Relaxed crystal structures

Sc3Ti5Ni8 (Pm-3m), relaxed in r2SCAN:
{"group": "Pm-3m", "cell": {"a": 6.104}, "sites": [["Ti", "1a", 0, 0, 0], ["Ti", "1b", 0.5, 0.5, 0.5], ["Ti", "3d", 0.5, 0, 0], ["Sc", "3c", 0, 0.5, 0.5], ["Ni", "8g", 0.238, 0.238, 0.238]]}

Ti2CoNi (Pm-3m), relaxed in r2SCAN:
{"group": "Pm-3m", "cell": {"a": 5.982}, "sites": [["Ni", "1a", 0, 0, 0], ["Ni", "3d", 0.5, 0, 0], ["Co", "1b", 0.5, 0.5, 0.5], ["Co", "3c", 0, 0.5, 0.5], ["Ti", "8g", 0.2507, 0.2507, 0.2507]]}

Ti8Tc3Ni5 (Pm-3m), relaxed in r2SCAN:
{"group": "Pm-3m", "cell": {"a": 6.06}, "sites": [["Ni", "1a", 0, 0, 0], ["Ni", "3d", 0.5, 0, 0], ["Ni", "1b", 0.5, 0.5, 0.5], ["Tc", "3c", 0, 0.5, 0.5], ["Ti", "8g", 0.2493, 0.2493, 0.2493]]}

Sc2NiCu (Pm-3m), relaxed in r2SCAN:
{"group": "Pm-3m", "cell": {"a": 6.38}, "sites": [["Ni", "1a", 0, 0, 0], ["Ni", "3d", 0.5, 0, 0], ["Cu", "1b", 0.5, 0.5, 0.5], ["Cu", "3c", 0, 0.5, 0.5], ["Sc", "8g", 0.246, 0.246, 0.246]]}

Sc8Ni5Ga3 (Pm-3m), relaxed in PBEsol:
{"group": "Pm-3m", "cell": {"a": 6.4}, "sites": [["Ni", "1a", 0, 0, 0], ["Ni", "3d", 0.5, 0, 0], ["Ni", "1b", 0.5, 0.5, 0.5], ["Ga", "3c", 0, 0.5, 0.5], ["Sc", "8g", 0.2444, 0.2444, 0.2444]]}

Sc5Hf3Ni8 (Pm-3m), relaxed in PBEsol:
{"group": "Pm-3m", "cell": {"a": 6.265}, "sites": [["Sc", "1a", 0, 0, 0], ["Sc", "1b", 0.5, 0.5, 0.5], ["Sc", "3d", 0.5, 0, 0], ["Hf", "3c", 0, 0.5, 0.5], ["Ni", "8g", 0.2549, 0.2549, 0.2549]]}

Lu3Sc5Ni8 (Pm-3m), relaxed in r2SCAN:
{"group": "Pm-3m", "cell": {"a": 6.394}, "sites": [["Sc", "1a", 0, 0, 0], ["Sc", "1b", 0.5, 0.5, 0.5], ["Sc", "3d", 0.5, 0, 0], ["Lu", "3c", 0, 0.5, 0.5], ["Ni", "8g", 0.2452, 0.2452, 0.2452]]}

Y3Sc5Ni8 (Pm-3m), relaxed in r2SCAN:
{"group": "Pm-3m", "cell": {"a": 6.47}, "sites": [["Sc", "1a", 0, 0, 0], ["Sc", "1b", 0.5, 0.5, 0.5], ["Sc", "3d", 0.5, 0, 0], ["Y", "3c", 0, 0.5, 0.5], ["Ni", "8g", 0.2412, 0.2412, 0.2412]]}

Ti5Ni8Ga3 (Pm-3m), relaxed in PBEsol:
{"group": "Pm-3m", "cell": {"a": 5.858}, "sites": [["Ti", "1a", 0, 0, 0], ["Ti", "1b", 0.5, 0.5, 0.5], ["Ti", "3d", 0.5, 0, 0], ["Ga", "3c", 0, 0.5, 0.5], ["Ni", "8g", 0.2442, 0.2442, 0.2442]]}

Ti5Ni8Al3 (Pm-3m), relaxed in r2SCAN:
{"group": "Pm-3m", "cell": {"a": 5.892}, "sites": [["Ti", "1a", 0, 0, 0], ["Ti", "1b", 0.5, 0.5, 0.5], ["Ti", "3d", 0.5, 0, 0], ["Al", "3c", 0, 0.5, 0.5], ["Ni", "8g", 0.2459, 0.2459, 0.2459]]}

Ti3Ni8Zn5 (Pm-3m), relaxed in PBEsol:
{"group": "Pm-3m", "cell": {"a": 5.766}, "sites": [["Zn", "1a", 0, 0, 0], ["Zn", "1b", 0.5, 0.5, 0.5], ["Zn", "3d", 0.5, 0, 0], ["Ti", "3c", 0, 0.5, 0.5], ["Ni", "8g", 0.2475, 0.2475, 0.2475]]}

Ti3Ni8Zn5 (Pm-3m), relaxed in r2SCAN:
{"group": "Pm-3m", "cell": {"a": 5.788}, "sites": [["Zn", "1a", 0, 0, 0], ["Zn", "1b", 0.5, 0.5, 0.5], ["Zn", "3d", 0.5, 0, 0], ["Ti", "3c", 0, 0.5, 0.5], ["Ni", "8g", 0.2473, 0.2473, 0.2473]]}

Hf3Ni8Zn5 (Pm-3m), relaxed in PBEsol:
{"group": "Pm-3m", "cell": {"a": 5.917}, "sites": [["Zn", "1a", 0, 0, 0], ["Zn", "1b", 0.5, 0.5, 0.5], ["Zn", "3d", 0.5, 0, 0], ["Hf", "3c", 0, 0.5, 0.5], ["Ni", "8g", 0.2387, 0.2387, 0.2387]]}

Sc3Ni8Zn5 (Pm-3m), relaxed in r2SCAN:
{"group": "Pm-3m", "cell": {"a": 5.913}, "sites": [["Zn", "1a", 0, 0, 0], ["Zn", "1b", 0.5, 0.5, 0.5], ["Zn", "3d", 0.5, 0, 0], ["Sc", "3c", 0, 0.5, 0.5], ["Ni", "8g", 0.237, 0.237, 0.237]]}

Sc3Ni8Zn3Al2 (Pm-3m), relaxed in r2SCAN:
{"group": "Pm-3m", "cell": {"a": 5.925}, "sites": [["Al", "1a", 0, 0, 0], ["Al", "1b", 0.5, 0.5, 0.5], ["Zn", "3d", 0.5, 0, 0], ["Sc", "3c", 0, 0.5, 0.5], ["Ni", "8g", 0.2397, 0.2397, 0.2397]]}

Sc2NiCu (P4/mmm), relaxed in r2SCAN:
{"group": "P4/mmm", "cell": {"a": 3.186, "c": 6.408}, "sites": [["Sc", "2g", 0, 0, 0.2417], ["Ni", "1c", 0.5, 0.5, 0], ["Cu", "1d", 0.5, 0.5, 0.5]]}

Sc2NiCu (P21/m), relaxed in r2SCAN:
{"group": "P2_1/m", "cell": {"a": 6.424, "b": 4.225, "c": 5.005, "beta": 90.78}, "sites": [["Sc", "2e", 0.1722, 0.25, 0.1461], ["Sc", "2e", 0.6957, 0.25, 0.3599], ["Ni", "2e", 0.0399, 0.25, 0.6426], ["Cu", "2e", 0.527, 0.25, 0.8641]]}

Sc2NiCu (Amm2), relaxed in r2SCAN:
{"group": "Amm2", "cell": {"a": 4.237, "b": 3.337, "c": 9.573}, "sites": [["Sc", "2a", 0, 0, 0.14], ["Ni", "2a", 0, 0, 0.4248], ["Sc", "2b", 0.5, 0, 0.8604], ["Cu", "2b", 0.5, 0, 0.5762]]}
